Relaxed structures from a DFT study of interstitial H near the interface of pseudomorphic Al0.25Ga0.75N on GaN(0001)

They can include metastable forms and reference structures, such as a clean host or a free molecule. Learned potentials proposed many of the starting structures, and made any amorphous part.

A periodic cell (Al20Ga140HN160, charge +1), relaxed in r2SCAN:
321
Lattice="12.7344 0 0 0 11.0283 0 0 0 25.7721" pbc="T T T"
N 0.004 1.844 0.714
N 3.187 1.844 0.669
N 6.37 1.845 0.712
N 9.557 1.843 0.666
N 1.595 4.601 0.714
N 4.783 4.599 0.715
N 7.963 4.596 0.713
N 11.15 4.597 0.713
N 0.008 7.355 0.669
N 3.195 7.362 0.72
N 6.38 7.353 0.659
N 9.559 7.355 0.712
N 1.601 10.114 0.715
N 4.782 10.118 0.706
N 7.997 10.129 0.692
N 11.151 10.111 0.712
Ga 6.412 9.21 1.182
Ga 1.599 0.928 1.336
Ga 4.772 0.934 1.329
Ga 7.97 0.939 1.321
Ga 11.144 0.925 1.332
Ga 0.005 3.68 1.348
Ga 3.185 3.677 1.333
Ga 6.373 3.682 1.346
Ga 9.559 3.674 1.331
Ga 1.594 6.441 1.337
Ga 4.788 6.434 1.329
Ga 7.967 6.434 1.329
Ga 11.158 6.436 1.334
Ga 0.007 9.185 1.333
Ga 3.185 9.2 1.342
Ga 9.57 9.187 1.333
H 5.399 8.641 2.929
N 6.253 9.122 3.247
N 1.591 0.922 3.296
N 7.939 0.906 3.286
N 11.135 0.913 3.292
N 4.764 0.957 3.293
N 0.002 3.677 3.302
N 3.18 3.689 3.292
N 6.37 3.682 3.302
N 9.556 3.66 3.291
N 1.599 6.443 3.296
N 4.795 6.446 3.301
N 7.985 6.412 3.292
N 11.151 6.431 3.293
N 3.196 9.203 3.309
N 9.527 9.179 3.293
N 12.727 9.186 3.292
Ga 9.554 1.833 3.937
Ga 12.729 1.839 3.934
Ga 3.161 1.866 3.942
Ga 6.361 1.854 3.942
Ga 1.588 4.604 3.937
Ga 4.77 4.591 3.937
Ga 7.976 4.571 3.939
Ga 11.146 4.591 3.935
Ga 9.567 7.338 3.941
Ga 0.004 7.351 3.94
Ga 1.575 10.113 3.935
Ga 11.144 10.108 3.933
Ga 6.422 7.225 4.015
Ga 3.183 7.353 3.95
Ga 8.012 10.142 3.951
Ga 4.686 10.224 4.015
N 3.178 1.841 5.893
N 6.361 1.839 5.891
N 9.542 1.829 5.886
N 12.728 1.836 5.887
N 1.589 4.597 5.889
N 4.773 4.596 5.889
N 7.96 4.592 5.891
N 11.139 4.592 5.888
N 6.373 7.341 5.922
N 9.55 7.347 5.89
N -0.001 7.352 5.891
N 3.185 7.354 5.898
N 1.586 10.109 5.888
N 4.766 10.122 5.922
N 7.936 10.097 5.869
N 11.131 10.105 5.884
Ga 1.584 0.92 6.534
Ga 7.949 0.921 6.535
Ga 11.139 0.916 6.531
Ga 3.177 3.68 6.537
Ga 6.366 3.68 6.538
Ga 9.552 3.67 6.534
Ga 12.732 3.674 6.532
Ga 1.588 6.432 6.537
Ga 11.146 6.428 6.534
Ga 6.355 9.185 6.545
Ga 9.548 9.181 6.534
Ga 12.727 9.189 6.532
Ga 4.768 0.941 6.558
Ga 4.763 6.425 6.55
Ga 7.976 6.419 6.558
Ga 3.165 9.187 6.55
N 1.589 0.919 8.483
N 4.772 0.923 8.496
N 7.954 0.914 8.479
N 11.139 0.917 8.479
N 3.181 3.678 8.485
N 6.366 3.676 8.488
N 9.549 3.673 8.482
N 12.732 3.676 8.484
N 1.59 6.434 8.485
N 4.772 6.432 8.492
N 7.96 6.43 8.495
N 11.14 6.432 8.483
N 3.179 9.19 8.494
N 6.362 9.189 8.485
N 9.543 9.19 8.48
N 12.729 9.191 8.481
Ga 3.176 1.841 9.131
Ga 6.367 1.838 9.133
Ga 9.549 1.835 9.124
Ga 12.731 1.837 9.126
Ga 1.589 4.596 9.128
Ga 4.772 4.593 9.133
Ga 7.96 4.59 9.133
Ga 11.14 4.594 9.127
Ga 3.179 7.35 9.134
Ga 6.366 7.35 9.131
Ga 9.553 7.351 9.132
Ga 12.732 7.352 9.125
Ga 1.584 10.112 9.131
Ga 4.771 10.111 9.133
Ga 7.954 10.108 9.132
Ga 11.14 10.11 9.125
N 3.181 1.839 11.076
N 6.367 1.836 11.081
N 9.549 1.837 11.071
N 12.732 1.835 11.077
N 1.593 4.597 11.079
N 4.772 4.596 11.082
N 7.961 4.596 11.082
N 11.139 4.596 11.077
N 3.183 7.35 11.082
N -0.001 7.353 11.073
N 6.367 7.353 11.076
N 9.551 7.351 11.08
N 1.587 10.111 11.08
N 4.777 10.111 11.081
N 7.955 10.11 11.079
N 11.142 10.11 11.076
Ga 1.591 0.921 11.723
Ga 4.772 0.921 11.723
Ga 7.96 0.92 11.723
Ga 11.14 0.92 11.72
Ga 3.182 3.675 11.724
Ga 6.367 3.676 11.714
Ga 9.551 3.673 11.722
Ga 12.733 3.676 11.709
Ga 1.588 6.434 11.723
Ga 4.776 6.434 11.724
Ga 7.958 6.434 11.723
Ga 11.144 6.434 11.722
Ga 3.181 9.191 11.712
Ga 6.366 9.189 11.725
Ga 9.55 9.191 11.712
Ga 12.732 9.188 11.721
N 1.623 0.938 13.678
N 4.745 0.938 13.678
N 7.99 0.938 13.678
N 11.112 0.938 13.676
N 3.184 3.642 13.679
N 9.551 3.641 13.677
N 0 3.677 13.653
N 6.367 3.677 13.656
N 1.561 6.452 13.678
N 4.807 6.452 13.679
N 7.929 6.452 13.678
N 11.174 6.452 13.677
N 0 9.156 13.677
N 3.183 9.192 13.655
N 6.367 9.156 13.679
N 9.551 9.191 13.655
Ga 0 1.84 14.295
Al 3.184 1.839 14.284
Ga 6.368 1.839 14.297
Al 9.552 1.839 14.283
Ga 1.591 4.596 14.296
Ga 4.776 4.596 14.297
Ga 7.96 4.596 14.296
Ga 11.144 4.596 14.295
Al 0 7.353 14.283
Ga 3.184 7.354 14.297
Al 6.368 7.353 14.284
Ga 9.552 7.354 14.296
Ga 1.592 10.11 14.296
Ga 4.775 10.11 14.297
Ga 7.96 10.11 14.297
Ga 11.143 10.11 14.296
N 3.185 1.84 16.176
N 9.553 1.84 16.175
N 0.002 1.876 16.25
N 11.176 4.579 16.25
N 0.002 7.354 16.175
N 6.369 7.354 16.177
N 6.369 1.875 16.252
N 1.562 4.579 16.25
N 4.808 4.579 16.251
N 7.93 4.579 16.251
N 3.186 7.39 16.251
N 9.553 7.39 16.251
N 1.625 10.093 16.251
N 4.746 10.093 16.252
N 7.992 10.093 16.252
N 11.114 10.093 16.25
Al 0.002 3.678 16.85
Al 6.369 3.678 16.849
Al 9.553 9.192 16.85
Ga 1.599 0.925 16.854
Ga 4.771 0.924 16.854
Ga 7.967 0.925 16.854
Ga 11.139 0.924 16.853
Ga 3.185 3.671 16.854
Ga 9.553 3.671 16.853
Ga 1.588 6.439 16.854
Ga 4.783 6.439 16.854
Ga 7.955 6.439 16.854
Ga 11.151 6.439 16.853
Ga 0.002 9.185 16.853
Al 3.185 9.192 16.85
Ga 6.369 9.185 16.855
N 0.003 3.679 18.742
N 6.37 3.679 18.741
N 3.187 9.193 18.743
N 9.554 9.193 18.742
N 1.628 0.941 18.811
N 4.745 0.941 18.812
N 7.996 0.941 18.812
N 11.113 0.941 18.81
N 3.186 3.641 18.811
N 9.554 3.641 18.81
N 1.562 6.455 18.811
N 4.812 6.455 18.812
N 7.929 6.455 18.812
N 11.18 6.455 18.81
N 0.004 9.155 18.811
N 6.37 9.155 18.813
Ga 0.004 1.848 19.412
Al 3.186 1.841 19.411
Ga 6.37 1.848 19.41
Al 9.556 1.841 19.41
Ga 1.589 4.595 19.412
Ga 4.784 4.595 19.411
Ga 7.957 4.594 19.411
Ga 11.152 4.595 19.411
Al 0.004 7.355 19.411
Ga 3.187 7.361 19.412
Al 6.371 7.355 19.412
Ga 9.555 7.361 19.41
Ga 1.601 10.109 19.412
Ga 4.773 10.109 19.412
Ga 7.968 10.109 19.412
Ga 11.142 10.109 19.41
N 3.187 1.842 21.302
N 9.557 1.842 21.301
N 0.006 7.356 21.303
N 6.372 7.356 21.305
N 0.005 1.88 21.372
N 6.371 1.881 21.371
N 1.563 4.58 21.373
N 4.812 4.58 21.372
N 7.931 4.578 21.371
N 11.181 4.58 21.372
N 3.188 7.394 21.372
N 9.557 7.392 21.37
N 1.629 10.094 21.372
N 4.747 10.094 21.375
N 7.998 10.094 21.375
N 11.117 10.094 21.371
Ga 1.602 0.926 21.971
Ga 4.773 0.929 21.966
Ga 7.971 0.931 21.963
Ga 11.142 0.926 21.97
Al 0.005 3.68 21.973
Ga 3.187 3.673 21.971
Al 6.372 3.681 21.971
Ga 9.557 3.673 21.969
Ga 1.59 6.44 21.972
Ga 4.784 6.439 21.968
Ga 7.96 6.438 21.966
Ga 11.156 6.439 21.97
Ga 0.006 9.186 21.97
Al 3.186 9.193 21.971
Ga 6.372 9.187 21.968
Al 9.56 9.192 21.966
N 1.631 0.943 23.932
N 4.744 0.948 23.929
N 11.114 0.943 23.931
N 8 0.951 23.926
N 3.188 3.641 23.933
N 9.558 3.641 23.93
N 0.006 3.68 23.869
N 6.372 3.681 23.868
N 1.565 6.458 23.933
N 4.814 6.456 23.931
N 7.934 6.454 23.928
N 11.185 6.457 23.931
N 0.007 9.153 23.932
N 3.187 9.193 23.868
N 6.375 9.156 23.939
N 9.564 9.191 23.863
Ga 0.005 1.847 24.528
Al 3.186 1.845 24.537
Ga 6.371 1.849 24.523
Al 9.56 1.845 24.534
Ga 1.592 4.598 24.529
Ga 4.783 4.596 24.526
Ga 7.963 4.594 24.525
Ga 11.153 4.597 24.528
Al 6.375 7.346 24.52
Al 0.007 7.356 24.538
Ga 3.189 7.36 24.529
Ga 9.56 7.357 24.523
Ga 1.599 10.113 24.527
Ga 4.769 10.119 24.51
Ga 7.984 10.12 24.495
Ga 11.15 10.112 24.525

A periodic cell (Al20Ga140HN160, charge +1), relaxed in r2SCAN:
321
Lattice="12.7344 0 0 0 11.0283 0 0 0 25.7721" pbc="T T T"
N 3.179 1.832 0.665
N 6.364 1.835 0.712
N 9.546 1.834 0.666
N 12.728 1.835 0.709
N 1.585 4.582 0.704
N 4.774 4.585 0.707
N 7.953 4.59 0.711
N 11.139 4.59 0.71
N 3.176 7.348 0.717
N 6.365 7.349 0.665
N 9.544 7.351 0.71
N 12.722 7.351 0.659
N 1.585 10.107 0.707
N 4.771 10.105 0.71
N 7.954 10.103 0.712
N 11.134 10.105 0.71
Ga 1.59 0.92 1.327
Ga 4.767 0.919 1.328
Ga 7.961 0.917 1.331
Ga 11.131 0.918 1.329
Ga 3.18 3.663 1.324
Ga 6.366 3.669 1.34
Ga 9.546 3.665 1.33
Ga 12.726 3.669 1.337
Ga 1.565 6.423 1.295
Ga 4.784 6.424 1.31
Ga 7.951 6.43 1.329
Ga 11.137 6.431 1.326
Ga 3.176 9.197 1.322
Ga 6.363 9.18 1.331
Ga 9.544 9.187 1.341
Ga 12.726 9.184 1.325
N 1.589 0.917 3.29
N 4.768 0.914 3.292
N 7.957 0.913 3.291
N 11.136 0.917 3.29
N 3.181 3.668 3.288
N 6.365 3.67 3.298
N 9.548 3.67 3.29
N 12.728 3.67 3.296
N 1.552 6.412 3.267
N 4.77 6.423 3.282
N 7.95 6.428 3.292
N 11.135 6.431 3.289
N 3.171 9.185 3.29
N 6.356 9.18 3.297
N 9.543 9.187 3.298
N 12.727 9.187 3.288
Ga 3.139 7.322 3.768
Ga 3.179 1.832 3.927
Ga 6.367 1.83 3.922
Ga 9.546 1.834 3.928
Ga 12.727 1.833 3.921
Ga 1.587 4.577 3.91
Ga 4.774 4.582 3.919
Ga 7.959 4.589 3.925
Ga 11.136 4.592 3.921
Ga 6.367 7.342 3.923
Ga 9.544 7.35 3.922
Ga 12.715 7.355 3.913
Ga 1.579 10.111 3.918
Ga 4.769 10.11 3.919
Ga 7.952 10.105 3.926
Ga 11.133 10.109 3.923
H 4.138 7.911 5.504
N 3.3 7.415 5.839
N 3.182 1.833 5.886
N 6.372 1.823 5.881
N 9.55 1.838 5.885
N 12.73 1.851 5.88
N 1.615 4.611 5.874
N 4.786 4.56 5.882
N 7.963 4.593 5.884
N 11.148 4.602 5.88
N 6.357 7.34 5.892
N 0.024 7.364 5.876
N 9.559 7.354 5.881
N 1.565 10.131 5.882
N 4.759 10.097 5.89
N 7.951 10.101 5.885
N 11.137 10.113 5.882
Ga 1.577 0.944 6.528
Ga 4.782 0.923 6.525
Ga 7.964 0.911 6.525
Ga 11.14 0.924 6.524
Ga 6.39 3.649 6.527
Ga 3.191 3.661 6.53
Ga 9.557 3.675 6.523
Ga 12.732 3.682 6.521
Ga 1.54 6.404 6.536
Ga 7.976 6.429 6.524
Ga 11.142 6.434 6.521
Ga 6.369 9.189 6.539
Ga 9.548 9.192 6.525
Ga 12.719 9.204 6.529
Ga 4.864 6.323 6.601
Ga 3.13 9.319 6.604
N 1.592 0.923 8.479
N 4.778 0.918 8.477
N 7.963 0.917 8.477
N 11.147 0.923 8.476
N 0.01 3.686 8.474
N 3.191 3.675 8.478
N 6.374 3.673 8.48
N 9.558 3.679 8.475
N 1.616 6.446 8.455
N 4.787 6.421 8.509
N 7.966 6.434 8.476
N 11.155 6.438 8.471
N 0.002 9.196 8.478
N 3.179 9.203 8.512
N 6.367 9.188 8.485
N 9.553 9.191 8.478
Ga 0 1.844 9.122
Ga 3.186 1.835 9.123
Ga 6.375 1.833 9.124
Ga 9.554 1.84 9.117
Ga 1.603 4.594 9.122
Ga 4.783 4.574 9.145
Ga 7.968 4.595 9.122
Ga 11.146 4.599 9.119
Ga 0.004 7.361 9.119
Ga 3.197 7.356 9.133
Ga 6.387 7.355 9.136
Ga 9.559 7.353 9.12
Ga 1.575 10.124 9.146
Ga 4.79 10.119 9.139
Ga 7.964 10.111 9.124
Ga 11.141 10.115 9.122
N 0.003 1.839 11.071
N 3.186 1.839 11.069
N 6.37 1.835 11.074
N 9.554 1.839 11.066
N 1.6 4.602 11.068
N 4.778 4.593 11.085
N 7.965 4.597 11.072
N 11.145 4.598 11.069
N 9.557 7.35 11.07
N 0.009 7.353 11.062
N 3.189 7.351 11.074
N 6.373 7.353 11.075
N 1.589 10.114 11.085
N 4.782 10.112 11.082
N 7.96 10.11 11.074
N 11.148 10.112 11.072
Ga 1.594 0.926 11.724
Ga 4.777 0.923 11.724
Ga 7.965 0.92 11.718
Ga 11.143 0.922 11.717
Ga 0.003 3.68 11.705
Ga 3.185 3.674 11.723
Ga 6.376 3.674 11.712
Ga 9.556 3.675 11.716
Ga 1.595 6.436 11.722
Ga 4.783 6.433 11.723
Ga 7.965 6.433 11.721
Ga 11.149 6.435 11.715
Ga -0.001 9.189 11.722
Ga 3.186 9.193 11.713
Ga 6.373 9.19 11.725
Ga 9.554 9.191 11.707
N 0.003 3.677 13.647
N 9.553 9.19 13.649
N 1.624 0.938 13.676
N 4.746 0.938 13.676
N 7.992 0.937 13.672
N 11.114 0.937 13.671
N 3.184 3.64 13.675
N 9.554 3.641 13.671
N 6.37 3.675 13.652
N 1.564 6.451 13.673
N 4.809 6.451 13.675
N 7.931 6.45 13.674
N 11.177 6.452 13.67
N 0.001 9.153 13.674
N 3.185 9.19 13.652
N 6.369 9.154 13.676
Ga 0.001 1.84 14.294
Al 3.185 1.838 14.284
Ga 6.37 1.838 14.296
Al 9.553 1.838 14.279
Ga 1.593 4.595 14.296
Ga 4.778 4.594 14.295
Ga 7.963 4.594 14.295
Ga 11.145 4.595 14.292
Al 0.002 7.352 14.282
Ga 3.186 7.353 14.297
Al 6.371 7.352 14.282
Ga 9.554 7.353 14.293
Ga 1.593 10.109 14.295
Ga 4.777 10.109 14.296
Ga 7.962 10.109 14.295
Ga 11.143 10.11 14.294
N 3.185 1.837 16.174
N 9.552 1.837 16.17
N 0.001 1.874 16.246
N 6.368 1.873 16.248
N 1.562 4.577 16.247
N 4.807 4.576 16.247
N 7.929 4.576 16.247
N 11.175 4.577 16.245
N 0.001 7.351 16.172
N 3.185 7.387 16.248
N 6.368 7.351 16.172
N 9.552 7.387 16.246
N 1.623 10.091 16.247
N 4.745 10.09 16.248
N 7.991 10.091 16.247
N 11.112 10.091 16.246
Al 0 3.675 16.848
Al 6.368 3.675 16.849
Al 3.184 9.189 16.849
Al 9.551 9.189 16.848
Ga 1.598 0.922 16.853
Ga 4.77 0.922 16.854
Ga 7.966 0.922 16.853
Ga 11.137 0.922 16.852
Ga 3.184 3.668 16.854
Ga 9.552 3.668 16.852
Ga 1.586 6.436 16.854
Ga 4.783 6.436 16.854
Ga 7.954 6.436 16.853
Ga 11.149 6.436 16.852
Ga 0 9.182 16.853
Ga 6.368 9.182 16.853
N -0.001 3.674 18.738
N 6.366 3.674 18.739
N 3.183 9.188 18.739
N 9.55 9.188 18.738
N 1.624 0.936 18.808
N 4.742 0.936 18.808
N 7.991 0.936 18.808
N 11.108 0.936 18.807
N 3.183 3.636 18.808
N 9.55 3.636 18.807
N 1.558 6.45 18.809
N 4.808 6.45 18.809
N 7.925 6.45 18.808
N 11.175 6.45 18.807
N -0.001 9.15 18.808
N 6.366 9.15 18.808
Al 3.183 1.836 19.41
Ga 6.367 1.843 19.411
Al 9.55 1.836 19.41
Ga 12.733 1.843 19.41
Ga 1.585 4.59 19.412
Ga 4.781 4.59 19.412
Ga 7.953 4.59 19.411
Ga 11.147 4.59 19.411
Al -0.001 7.35 19.41
Ga 3.183 7.357 19.412
Al 6.367 7.35 19.411
Ga 9.55 7.357 19.411
Ga 1.596 10.104 19.411
Ga 4.769 10.104 19.412
Ga 7.964 10.104 19.411
Ga 11.135 10.104 19.411
N 3.182 1.835 21.299
N 9.548 1.835 21.299
N 6.365 7.349 21.3
N 12.732 7.349 21.3
N 6.365 1.873 21.369
N 12.732 1.873 21.369
N 1.556 4.573 21.37
N 4.806 4.574 21.37
N 7.924 4.573 21.369
N 11.173 4.573 21.369
N 3.181 7.387 21.371
N 9.548 7.388 21.369
N 1.623 10.088 21.37
N 4.74 10.087 21.37
N 7.989 10.088 21.369
N 11.107 10.088 21.369
Ga 1.596 0.92 21.968
Ga 4.767 0.92 21.969
Ga 7.963 0.92 21.97
Ga 11.133 0.92 21.969
Ga 3.182 3.665 21.968
Al 6.366 3.673 21.97
Ga 9.548 3.666 21.97
Al 12.731 3.673 21.969
Ga 1.583 6.434 21.969
Ga 4.78 6.434 21.97
Ga 7.95 6.434 21.969
Ga 11.145 6.434 21.968
Al 3.181 9.188 21.971
Ga 6.365 9.18 21.969
Al 9.548 9.188 21.971
Ga 12.731 9.181 21.968
N 1.623 0.937 23.928
N 4.738 0.935 23.929
N 7.99 0.935 23.929
N 11.103 0.935 23.928
N 3.181 3.631 23.927
N 9.547 3.632 23.929
N 6.365 3.672 23.865
N 12.729 3.671 23.864
N 1.552 6.449 23.931
N 4.806 6.449 23.931
N 7.92 6.449 23.928
N 11.171 6.449 23.927
N 6.364 9.146 23.929
N 12.729 9.148 23.927
N 3.18 9.187 23.868
N 9.546 9.187 23.866
Al 3.18 1.833 24.534
Ga 6.365 1.838 24.526
Al 9.547 1.834 24.535
Ga 12.729 1.838 24.524
Ga 1.584 4.585 24.518
Ga 4.776 4.586 24.521
Ga 7.952 4.589 24.525
Ga 11.141 4.589 24.524
Al 6.365 7.349 24.533
Ga 3.18 7.352 24.523
Ga 9.546 7.353 24.525
Al 12.726 7.35 24.529
Ga 1.589 10.105 24.521
Ga 4.77 10.104 24.523
Ga 7.959 10.104 24.526
Ga 11.133 10.104 24.525

A periodic cell (Al20Ga140HN160, charge -1), relaxed in r2SCAN:
321
Lattice="12.7344 0 0 0 11.0283 0 0 0 25.7721" pbc="T T T"
N 0.003 7.353 0.647
N 0.005 1.832 0.714
N 3.184 1.83 0.668
N 6.371 1.85 0.713
N 9.552 1.848 0.667
N 1.592 4.573 0.688
N 4.775 4.6 0.718
N 7.96 4.601 0.716
N 11.151 4.6 0.718
N 3.185 7.355 0.692
N 6.365 7.353 0.672
N 9.558 7.355 0.718
N 1.596 10.107 0.69
N 4.793 10.12 0.686
N 7.963 10.114 0.71
N 11.126 10.119 0.686
Ga 4.774 0.923 1.341
Ga 7.967 0.928 1.343
Ga 11.137 0.923 1.341
Ga 3.183 3.663 1.344
Ga 9.556 3.68 1.347
Ga 1.589 6.419 1.313
Ga 7.956 6.444 1.35
Ga 3.199 9.198 1.324
Ga 6.37 9.188 1.341
Ga 12.723 9.192 1.312
Ga 1.599 0.903 1.364
Ga 0.005 3.669 1.356
Ga 6.367 3.686 1.359
Ga 4.766 6.447 1.366
Ga 11.167 6.447 1.367
Ga 9.553 9.194 1.353
N 1.592 6.345 3.226
N 3.26 9.233 3.233
N 12.662 9.231 3.224
N 1.596 0.875 3.314
N 4.79 0.933 3.294
N 7.963 0.931 3.298
N 11.128 0.933 3.294
N 3.192 3.648 3.297
N 6.368 3.693 3.308
N 9.555 3.691 3.301
N 12.73 3.65 3.304
N 7.96 6.445 3.302
N 4.745 6.455 3.315
N 11.182 6.456 3.316
N 6.384 9.192 3.294
N 9.538 9.194 3.301
Ga 0.011 1.811 3.934
Ga 3.177 1.812 3.938
Ga 6.37 1.853 3.934
Ga 9.553 1.854 3.937
Ga 1.595 4.569 3.919
Ga 4.762 4.615 3.934
Ga 7.962 4.609 3.936
Ga 11.159 4.615 3.934
Ga 6.349 7.354 3.937
Ga 9.574 7.353 3.934
Ga 4.797 10.121 3.919
Ga 7.961 10.114 3.934
Ga 11.128 10.12 3.919
Ga 0.111 7.415 3.97
Ga 3.079 7.412 3.966
Ga 1.593 9.985 3.966
H 1.592 8.27 4.597
N 3.19 1.848 5.898
N 6.371 1.837 5.893
N 9.552 1.837 5.894
N 12.733 1.848 5.896
N 1.594 4.6 5.886
N 4.785 4.592 5.895
N 7.962 4.596 5.895
N 11.137 4.592 5.895
N 3.227 7.33 5.948
N 6.376 7.354 5.896
N 9.546 7.354 5.895
N 4.776 10.11 5.886
N 7.961 10.111 5.893
N 11.147 10.11 5.886
N 1.594 10.159 5.948
N 12.695 7.33 5.951
Ga 1.594 0.944 6.541
Ga 4.774 0.918 6.522
Ga 7.961 0.918 6.523
Ga 11.149 0.918 6.522
Ga 0.001 3.685 6.521
Ga 3.187 3.686 6.521
Ga 6.37 3.674 6.524
Ga 9.552 3.674 6.525
Ga 1.594 6.446 6.526
Ga 4.796 6.425 6.541
Ga 7.961 6.437 6.524
Ga 11.125 6.424 6.542
Ga 0.012 9.187 6.527
Ga 3.176 9.187 6.526
Ga 6.365 9.191 6.522
Ga 9.557 9.191 6.522
N 1.594 0.935 8.504
N 4.778 0.921 8.484
N 7.961 0.919 8.483
N 11.145 0.921 8.484
N 0 3.681 8.487
N 3.188 3.681 8.485
N 6.371 3.675 8.488
N 9.551 3.675 8.486
N 1.594 6.433 8.494
N 4.789 6.429 8.504
N 7.961 6.434 8.486
N 11.133 6.429 8.504
N 0 9.194 8.494
N 3.188 9.194 8.496
N 6.369 9.192 8.484
N 9.553 9.192 8.486
Ga 0 1.844 9.12
Ga 3.188 1.845 9.118
Ga 6.37 1.837 9.115
Ga 9.553 1.838 9.113
Ga 1.595 4.598 9.117
Ga 4.779 4.595 9.122
Ga 7.962 4.597 9.116
Ga 11.141 4.595 9.122
Ga -0.001 7.352 9.11
Ga 3.189 7.351 9.113
Ga 6.373 7.354 9.12
Ga 9.55 7.353 9.122
Ga 1.593 10.116 9.113
Ga 4.778 10.112 9.117
Ga 7.96 10.11 9.114
Ga 11.146 10.112 9.117
N 0 1.839 11.081
N 3.189 1.841 11.076
N 6.37 1.837 11.076
N 9.552 1.839 11.071
N 1.597 4.597 11.079
N 4.777 4.596 11.082
N 7.964 4.598 11.078
N 11.142 4.596 11.082
N 0.001 7.354 11.073
N 3.187 7.351 11.078
N 6.372 7.356 11.077
N 9.551 7.353 11.082
N 1.592 10.114 11.078
N 4.782 10.113 11.079
N 7.959 10.113 11.076
N 11.146 10.113 11.079
Ga 1.596 0.922 11.709
Ga 4.777 0.922 11.712
Ga 7.963 0.921 11.71
Ga 11.142 0.922 11.712
Ga 0.002 3.678 11.703
Ga 3.186 3.676 11.714
Ga 6.37 3.677 11.701
Ga 9.552 3.675 11.712
Ga 1.593 6.437 11.708
Ga 4.779 6.436 11.71
Ga 7.96 6.436 11.714
Ga 11.146 6.436 11.71
Ga 0.003 9.19 11.708
Ga 3.186 9.192 11.697
Ga 6.37 9.191 11.712
Ga 9.553 9.193 11.701
N 3.186 9.192 13.648
N 1.625 0.94 13.673
N 4.747 0.939 13.674
N 7.992 0.939 13.673
N 11.113 0.939 13.674
N 3.186 3.643 13.676
N 9.552 3.641 13.674
N 0.002 3.678 13.652
N 6.37 3.677 13.65
N 1.563 6.453 13.672
N 4.809 6.453 13.674
N 7.93 6.452 13.676
N 11.175 6.453 13.674
N 0.002 9.157 13.672
N 6.37 9.157 13.674
N 9.552 9.193 13.651
Ga 0.003 1.84 14.286
Al 3.186 1.84 14.274
Ga 6.37 1.84 14.287
Al 9.553 1.84 14.275
Ga 1.594 4.598 14.287
Ga 4.779 4.597 14.286
Ga 7.961 4.596 14.288
Ga 11.145 4.597 14.286
Al 0.003 7.354 14.272
Ga 3.186 7.354 14.285
Al 6.37 7.354 14.274
Ga 9.553 7.354 14.286
Ga 1.594 10.111 14.284
Ga 4.777 10.111 14.286
Ga 7.962 10.112 14.287
Ga 11.145 10.111 14.286
N 3.187 1.84 16.168
N 9.553 1.84 16.169
N 0.002 1.876 16.243
N 6.37 1.876 16.244
N 1.563 4.579 16.244
N 4.809 4.579 16.244
N 7.93 4.579 16.244
N 11.175 4.579 16.243
N 0.002 7.354 16.167
N 3.186 7.39 16.242
N 6.37 7.354 16.168
N 9.553 7.39 16.244
N 1.625 10.093 16.242
N 4.747 10.093 16.243
N 7.992 10.094 16.244
N 11.114 10.093 16.243
Ga 1.6 0.924 16.845
Ga 4.772 0.924 16.847
Ga 7.967 0.925 16.848
Ga 11.139 0.924 16.847
Al 0.002 3.678 16.842
Ga 3.186 3.671 16.846
Al 6.37 3.678 16.844
Ga 9.553 3.671 16.848
Ga 1.588 6.439 16.846
Ga 4.784 6.439 16.846
Ga 7.955 6.438 16.847
Ga 11.151 6.439 16.846
Ga 0.002 9.185 16.846
Al 3.186 9.192 16.842
Ga 6.37 9.185 16.847
Al 9.553 9.192 16.843
N 0.002 3.678 18.732
N 6.37 3.678 18.734
N 3.186 9.192 18.732
N 9.553 9.192 18.733
N 1.628 0.94 18.8
N 4.746 0.94 18.802
N 7.995 0.941 18.803
N 11.111 0.94 18.802
N 3.186 3.64 18.801
N 9.552 3.64 18.803
N 1.561 6.454 18.801
N 4.811 6.454 18.802
N 7.928 6.454 18.802
N 11.178 6.454 18.801
N 0.002 9.154 18.801
N 6.37 9.154 18.802
Ga 0.003 1.847 19.407
Al 3.186 1.84 19.406
Ga 6.37 1.848 19.411
Al 9.553 1.841 19.409
Ga 1.588 4.593 19.409
Ga 4.784 4.594 19.409
Ga 7.956 4.594 19.412
Ga 11.15 4.594 19.409
Al 0.002 7.354 19.406
Ga 3.187 7.361 19.408
Al 6.37 7.354 19.408
Ga 9.553 7.36 19.409
Ga 1.6 10.108 19.407
Ga 4.773 10.108 19.409
Ga 7.967 10.108 19.409
Ga 11.139 10.108 19.409
N 3.187 1.84 21.29
N 9.552 1.842 21.295
N 0.002 7.353 21.291
N 6.371 7.353 21.293
N 0.002 1.878 21.36
N 6.371 1.88 21.365
N 1.561 4.575 21.363
N 4.812 4.578 21.363
N 7.929 4.579 21.367
N 11.177 4.578 21.363
N 3.187 7.391 21.361
N 9.552 7.392 21.363
N 1.627 10.093 21.36
N 4.747 10.093 21.362
N 7.994 10.094 21.363
N 11.11 10.093 21.362
Ga 1.601 0.926 21.97
Ga 4.771 0.927 21.971
Ga 7.968 0.926 21.975
Ga 11.138 0.927 21.971
Al 0.001 3.676 21.972
Ga 3.188 3.669 21.972
Al 6.37 3.68 21.977
Ga 9.553 3.672 21.977
Ga 1.588 6.438 21.969
Ga 4.786 6.438 21.972
Ga 7.955 6.44 21.978
Ga 11.15 6.438 21.972
Ga 0.002 9.184 21.968
Al 3.187 9.192 21.968
Ga 6.371 9.183 21.972
Al 9.552 9.191 21.971
N 1.629 0.943 23.919
N 4.744 0.945 23.921
N 7.996 0.943 23.927
N 11.109 0.946 23.92
N 3.191 3.634 23.922
N 9.553 3.641 23.929
N 6.37 3.681 23.866
N 12.732 3.674 23.859
N 1.559 6.451 23.917
N 4.815 6.454 23.922
N 7.927 6.457 23.93
N 11.178 6.454 23.921
N 6.373 9.149 23.921
N 0 9.153 23.916
N 3.188 9.193 23.853
N 9.549 9.189 23.858
Ga 0.004 1.841 24.539
Al 3.185 1.837 24.546
Ga 6.369 1.848 24.538
Al 9.553 1.843 24.545
Ga 1.59 4.586 24.524
Ga 4.78 4.597 24.542
Ga 7.957 4.597 24.541
Ga 11.151 4.597 24.542
Al 0.002 7.353 24.534
Ga 3.187 7.358 24.526
Al 6.368 7.353 24.549
Ga 9.556 7.358 24.542
Ga 1.598 10.11 24.525
Ga 4.779 10.112 24.523
Ga 7.966 10.109 24.536
Ga 11.135 10.112 24.522
